Relaxed structures: Sc2GeAt2

Biaxial strain was applied to Sc2GeAt2 in the (0001) plane. Positive strain is tensile. Indices refer to the conventional cell of the ordered crystal (R-3m). The atoms and the rest of the lattice relaxed, so that the only stress is the imposed one.

Sc2GeAt2 (R-3m), relaxed in rev-vdW-DF2 (VASP):
{"group": "R-3m", "cell": {"a": 4.041, "c": 31.251}, "sites": [["At", "6c", 0, 0, 0.2235], ["Ge", "3a", 0, 0, 0], ["Sc", "6c", 0, 0, 0.3791]]}

Sc2GeAt2 (R-3m), -1% biaxial strain in the (0001) plane, relaxed in r2SCAN+D3(BJ) (VASP):
{"group": "R-3m", "cell": {"a": 4.011, "c": 31.515}, "sites": [["At", "6c", 0, 0, 0.2237], ["Ge", "3a", 0, 0, 0], ["Sc", "6c", 0, 0, 0.3789]]}

Sc2GeAt2 (R-3m), -1% biaxial strain in the (0001) plane, relaxed in rev-vdW-DF2 (VASP):
{"group": "R-3m", "cell": {"a": 4.0, "c": 31.446}, "sites": [["At", "6c", 0, 0, 0.2233], ["Ge", "3a", 0, 0, 0], ["Sc", "6c", 0, 0, 0.3792]]}

Sc2GeAt2 (R-3m), -2% biaxial strain in the (0001) plane, relaxed in r2SCAN+D3(BJ) (VASP):
{"group": "R-3m", "cell": {"a": 3.971, "c": 31.693}, "sites": [["At", "6c", 0, 0, 0.2236], ["Ge", "3a", 0, 0, 0], ["Sc", "6c", 0, 0, 0.3791]]}

Sc2GeAt2 (R-3m), -2% biaxial strain in the (0001) plane, relaxed in rev-vdW-DF2 (VASP):
{"group": "R-3m", "cell": {"a": 3.96, "c": 31.635}, "sites": [["At", "6c", 0, 0, 0.2232], ["Ge", "3a", 0, 0, 0], ["Sc", "6c", 0, 0, 0.3794]]}

Sc2GeAt2 (R-3m), -3% biaxial strain in the (0001) plane, relaxed in r2SCAN+D3(BJ) (VASP):
{"group": "R-3m", "cell": {"a": 3.93, "c": 31.877}, "sites": [["At", "6c", 0, 0, 0.2234], ["Ge", "3a", 0, 0, 0], ["Sc", "6c", 0, 0, 0.3793]]}

Sc2GeAt2 (R-3m), -3% biaxial strain in the (0001) plane, relaxed in rev-vdW-DF2 (VASP):
{"group": "R-3m", "cell": {"a": 3.92, "c": 31.841}, "sites": [["At", "6c", 0, 0, 0.223], ["Ge", "3a", 0, 0, 0], ["Sc", "6c", 0, 0, 0.3796]]}

Sc2GeAt2 (R-3m), -3% biaxial strain in the (0001) plane, other dimensions held, relaxed in r2SCAN+D3(BJ) (VASP):
{"group": "R-3m", "cell": {"a": 3.93, "c": 31.333}, "sites": [["At", "6c", 0, 0, 0.2221], ["Ge", "3a", 0, 0, 0], ["Sc", "6c", 0, 0, 0.3798]]}

Sc2GeAt2 (R-3m), -3% biaxial strain in the (0001) plane, other dimensions held, relaxed in rev-vdW-DF2 (VASP):
{"group": "R-3m", "cell": {"a": 3.92, "c": 31.245}, "sites": [["At", "6c", 0, 0, 0.2216], ["Ge", "3a", 0, 0, 0], ["Sc", "6c", 0, 0, 0.3802]]}
